Relaxed structures: Cd4MnS4Se

Films of Cd4MnS4Se with (100) faces were cut to different thicknesses. Each has the bulk's composition, and bare surfaces. Indices refer to the conventional cell of the ordered crystal (I-4). The in-plane lattice was held at the bulk's, and all atoms relaxed.

Cd4MnS4Se (I-4), spin-polarized, relaxed in PBEsol:
{"group": "I-4", "cell": {"a": 9.173, "c": 5.796}, "sites": [["Cd", "8g", 0.1045, 0.2917, 0.489], ["Mn", "2a", 0, 0, 0], ["S", "8g", 0.0946, 0.8109, 0.2366], ["Se", "2d", 0, 0.5, 0.75]]}

The (100) surface of Cd4MnS4Se (I-4), 4.6 Å film, spin-polarized, relaxed in HSE06:
10
Lattice="9.3057 0 0 0 5.8847 0 0 0 16.8221" pbc="T T F"
S 5.915 3.881 6.617
S 2.936 1.521 7.233
Cd 6.429 5.869 7.78
Mn 4.653 2.843 8.411
Cd 7.709 3.142 8.354
Se 0 5.109 8.411
Cd 1.597 3.142 8.468
Cd 2.877 5.869 9.042
S 6.37 1.521 9.59
S 3.39 3.881 10.205

The (100) surface of Cd4MnS4Se (I-4), 4.6 Å film, spin-polarized, relaxed in PBEsol:
10
Lattice="9.1729 0 0 0 5.7956 0 0 0 16.8221" pbc="T T F"
S 5.813 3.804 6.685
S 2.958 1.522 7.142
Cd 6.301 5.769 7.891
Mn 4.586 2.766 8.411
Cd 1.571 3.091 8.38
Cd 7.602 3.091 8.442
Se 0 5.085 8.411
Cd 2.872 5.769 8.931
S 6.215 1.522 9.68
S 3.36 3.804 10.138

The (100) surface of Cd4MnS4Se (I-4), 4.6 Å film, spin-polarized, relaxed in r2SCAN:
10
Lattice="9.277 0 0 0 5.8641 0 0 0 16.8221" pbc="T T F"
S 5.896 3.859 6.646
S 2.964 1.52 7.182
Cd 6.392 5.846 7.827
Mn 4.639 2.824 8.411
Cd 1.591 3.131 8.404
Cd 7.686 3.131 8.418
Se 0 5.114 8.411
Cd 2.885 5.846 8.995
S 6.313 1.52 9.64
S 3.382 3.859 10.176

The (100) surface of Cd4MnS4Se (I-4), 9.2 Å film, spin-polarized, relaxed in HSE06:
20
Lattice="9.3057 0 0 0 5.8847 0 0 0 21.4087" pbc="T T F"
S 4.848 3.935 6.505
Cd 2.374 3.655 6.993
Cd 5.323 0.078 7.684
S 3.048 1.309 7.713
Se 0.091 4.44 7.871
Mn 4.719 2.849 8.701
Cd 1.718 5.86 9.377
S 6.448 1.365 9.506
Cd 8.505 2.943 9.834
S 3.774 4.458 10.257
S 0.879 1.516 11.152
Cd 5.454 0.001 11.575
S 7.511 4.308 11.903
Cd 2.935 2.918 12.031
Mn 9.24 5.791 12.708
Se 4.562 1.498 13.538
Cd 8.635 3.02 13.725
S 1.604 4.252 13.695
Cd 2.279 0.713 14.416
S 9.111 0.993 14.904

The (100) surface of Cd4MnS4Se (I-4), 9.2 Å film, spin-polarized, relaxed in PBEsol:
20
Lattice="9.1729 0 0 0 5.7956 0 0 0 21.4087" pbc="T T F"
S 4.806 3.852 6.549
Cd 2.352 3.651 7.095
Cd 5.268 0.019 7.819
S 2.998 1.282 7.763
Se 0.045 4.409 7.881
Mn 4.647 2.77 8.672
Cd 1.669 5.761 9.429
S 6.347 1.395 9.558
Cd 8.409 2.918 9.841
S 3.742 4.37 10.199
S 0.845 1.472 11.209
Cd 5.35 0.02 11.568
S 7.413 4.293 11.851
Cd 2.918 2.863 11.979
Mn 9.112 5.668 12.737
Se 4.541 1.511 13.527
Cd 8.491 2.917 13.589
S 1.588 4.18 13.646
Cd 2.235 0.753 14.314
S 8.953 0.955 14.86

The (100) surface of Cd4MnS4Se (I-4), 9.2 Å film, spin-polarized, relaxed in r2SCAN:
20
Lattice="9.277 0 0 0 5.8641 0 0 0 21.4087" pbc="T T F"
S 4.853 3.912 6.509
Cd 2.375 3.671 7.027
Cd 5.318 0.047 7.742
S 3.03 1.301 7.733
Se 0.065 4.437 7.861
Mn 4.706 2.822 8.68
Cd 1.688 5.834 9.397
S 6.429 1.382 9.527
Cd 8.489 2.944 9.832
S 3.773 4.436 10.224
S 0.866 1.504 11.185
Cd 5.426 0.012 11.577
S 7.487 4.314 11.882
Cd 2.951 2.902 12.011
Mn 9.209 5.754 12.729
Se 4.574 1.505 13.548
Cd 8.598 2.979 13.667
S 1.608 4.233 13.676
Cd 2.263 0.739 14.381
S 9.062 0.98 14.9

The (100) surface of Cd4MnS4Se (I-4), 13.8 Å film, spin-polarized, relaxed in HSE06:
30
Lattice="9.3057 0 0 0 5.8847 0 0 0 25.9953" pbc="T T F"
S 5.434 4.049 6.32
S 3.006 1.317 7.35
Cd 1.441 3.053 7.379
Cd 6.523 5.691 7.554
Mn 4.688 2.914 8.211
Se 9.165 4.695 8.311
Cd 2.009 0.128 9.34
S 6.467 1.542 9.285
S 3.767 4.333 10.107
Cd 8.384 2.979 10.225
Cd 5.591 5.835 11.09
S 0.896 1.482 11.199
Cd 2.732 3.045 12.04
S 7.528 4.502 12.097
Mn 0 0.058 12.998
Se 4.653 1.499 12.998
S 1.778 4.502 13.898
Cd 6.573 3.045 13.955
S 8.41 1.482 14.797
Cd 3.715 5.835 14.905
Cd 0.922 2.979 15.771
S 5.539 4.333 15.889
Cd 7.296 0.128 16.655
S 2.839 1.542 16.71
Se 0.141 4.695 17.684
Mn 4.618 2.914 17.785
Cd 2.782 5.691 18.441
S 6.3 1.317 18.645
Cd 7.865 3.053 18.616
S 3.872 4.049 19.676

The (100) surface of Cd4MnS4Se (I-4), 13.8 Å film, spin-polarized, relaxed in PBEsol:
30
Lattice="9.1729 0 0 0 5.7956 0 0 0 25.9953" pbc="T T F"
S 5.115 3.994 6.469
S 3.034 1.241 7.438
Cd 1.589 3.085 7.521
Cd 6.329 5.557 7.686
Mn 4.573 2.832 8.341
Se 9.014 4.646 8.305
S 6.359 1.557 9.323
Cd 1.958 0.131 9.406
S 3.698 4.229 10.145
Cd 8.3 2.953 10.221
Cd 5.505 5.741 11.099
S 0.861 1.439 11.258
Cd 2.666 3.006 12.091
S 7.46 4.464 12.089
Mn 0 0.054 12.998
Se 4.586 1.472 12.998
Cd 6.507 3.006 13.904
S 1.713 4.464 13.907
S 8.312 1.439 14.737
Cd 3.668 5.741 14.896
Cd 0.873 2.953 15.775
S 5.474 4.229 15.851
Cd 7.214 0.131 16.589
S 2.814 1.557 16.672
Mn 4.6 2.832 17.654
Se 0.159 4.646 17.69
Cd 2.844 5.557 18.309
Cd 7.583 3.085 18.475
S 6.139 1.241 18.558
S 4.058 3.994 19.527

The (100) surface of Cd4MnS4Se (I-4), 13.8 Å film, spin-polarized, relaxed in r2SCAN:
30
Lattice="9.277 0 0 0 5.8641 0 0 0 25.9953" pbc="T T F"
S 5.353 4.024 6.354
S 3.038 1.287 7.377
Cd 1.511 3.064 7.446
Cd 6.445 5.667 7.589
Mn 4.672 2.889 8.244
Se 9.131 4.691 8.288
S 6.449 1.555 9.298
Cd 1.998 0.124 9.36
S 3.757 4.295 10.108
Cd 8.377 2.988 10.214
Cd 5.574 5.81 11.089
S 0.886 1.47 11.217
Cd 2.717 3.037 12.057
S 7.524 4.501 12.097
Mn 0 0.065 12.998
Se 4.639 1.488 12.998
Cd 6.56 3.037 13.938
S 1.753 4.501 13.898
S 8.391 1.47 14.779
Cd 3.703 5.81 14.907
Cd 0.9 2.988 15.781
S 5.52 4.295 15.887
Cd 7.279 0.124 16.636
S 2.828 1.555 16.697
Se 0.146 4.691 17.707
Mn 4.606 2.889 17.751
Cd 2.832 5.667 18.406
Cd 7.766 3.064 18.55
S 6.239 1.287 18.619
S 3.924 4.024 19.641

The (100) surface of Cd4MnS4Se (I-4), 18.3 Å film, spin-polarized, relaxed in HSE06:
40
Lattice="9.3057 0 0 0 5.8847 0 0 0 30.5819" pbc="T T F"
S 5.441 4.034 6.287
S 2.998 1.312 7.311
Cd 1.433 3.047 7.342
Cd 6.507 5.683 7.531
Mn 4.682 2.905 8.175
Se 9.157 4.688 8.277
Cd 2.002 0.122 9.301
S 6.451 1.53 9.265
S 3.766 4.332 10.065
Cd 8.375 2.967 10.184
Cd 5.576 5.83 11.082
S 0.895 1.48 11.16
Cd 2.741 3.043 11.996
S 7.514 4.478 12.063
Mn 9.297 0.037 12.938
Se 4.638 1.493 12.993
S 1.785 4.509 13.846
Cd 6.587 3.016 13.932
S 8.414 1.434 14.751
Cd 3.676 5.848 14.92
Cd 0.977 2.906 15.662
S 5.545 4.376 15.831
Cd 7.372 0.073 16.65
S 2.868 1.567 16.735
Mn 4.662 2.979 17.643
Se 0.015 4.436 17.589
S 6.445 1.536 18.519
Cd 1.912 0.1 18.586
S 3.758 4.423 19.422
Cd 8.383 2.888 19.5
Cd 5.584 0.025 20.398
S 0.887 1.39 20.517
Cd 2.651 3.065 21.281
S 7.508 4.472 21.317
Se 4.802 1.746 22.305
Mn 9.276 5.847 22.407
Cd 7.452 2.741 23.051
Cd 3.22 0.105 23.24
S 1.655 4.254 23.271
S 8.518 1.092 24.295

The (100) surface of Cd4MnS4Se (I-4), 18.3 Å film, spin-polarized, relaxed in PBEsol:
40
Lattice="9.1729 0 0 0 5.7956 0 0 0 30.5819" pbc="T T F"
S 5.114 3.975 6.457
S 2.992 1.241 7.431
Cd 1.531 3.068 7.528
Cd 6.274 5.558 7.696
Mn 4.541 2.827 8.328
Se 8.97 4.64 8.313
S 6.31 1.548 9.34
Cd 1.92 0.122 9.399
S 3.679 4.236 10.125
Cd 8.257 2.942 10.223
Cd 5.467 5.74 11.131
S 0.835 1.44 11.252
Cd 2.663 2.997 12.06
S 7.415 4.437 12.102
Mn 9.138 0.032 12.968
Se 4.556 1.474 13.033
Cd 6.504 2.974 13.941
S 1.712 4.479 13.861
S 8.299 1.383 14.734
Cd 3.619 5.742 14.94
Cd 0.968 2.845 15.642
S 5.46 4.28 15.848
Cd 7.255 0.077 16.64
S 2.874 1.581 16.721
Se 0.03 4.371 17.549
Mn 4.621 2.93 17.613
Cd 1.924 0.1 18.521
S 6.344 1.539 18.48
S 3.751 4.338 19.33
Cd 8.292 2.842 19.451
Cd 5.502 0.044 20.358
S 0.907 1.338 20.457
Cd 2.666 3.019 21.183
S 7.449 4.446 21.242
Se 4.789 1.742 22.269
Mn 0.045 5.724 22.254
Cd 7.485 2.66 22.886
Cd 3.055 0.17 23.054
S 1.594 4.139 23.151
S 8.645 1.078 24.124

The (100) surface of Cd4MnS4Se (I-4), 18.3 Å film, spin-polarized, relaxed in r2SCAN:
40
Lattice="9.277 0 0 0 5.8641 0 0 0 30.5819" pbc="T T F"
S 5.358 4.008 6.323
S 3.02 1.284 7.341
Cd 1.487 3.055 7.417
Cd 6.414 5.661 7.574
Mn 4.656 2.882 8.21
Se 9.112 4.684 8.262
Cd 1.98 0.117 9.325
S 6.42 1.543 9.287
S 3.752 4.298 10.067
Cd 8.358 2.974 10.181
Cd 5.551 5.807 11.093
S 0.879 1.469 11.183
Cd 2.726 3.033 12.01
S 7.502 4.475 12.072
Mn 9.262 0.04 12.941
Se 4.621 1.487 13.006
S 1.762 4.511 13.842
Cd 6.574 3.008 13.933
S 8.393 1.414 14.741
Cd 3.66 5.822 14.932
Cd 0.979 2.89 15.649
S 5.523 4.346 15.841
Cd 7.341 0.076 16.649
S 2.877 1.579 16.74
Mn 4.654 2.972 17.641
Se 0.018 4.419 17.575
S 6.414 1.543 18.51
Cd 1.913 0.101 18.571
S 3.76 4.401 19.399
Cd 8.365 2.875 19.488
Cd 5.558 0.042 20.401
S 0.886 1.366 20.515
Cd 2.658 3.049 21.257
S 7.496 4.475 21.295
Se 4.804 1.752 22.32
Mn 9.259 5.814 22.372
Cd 7.502 2.729 23.008
Cd 3.152 0.123 23.165
S 1.619 4.216 23.241
S 8.558 1.076 24.259
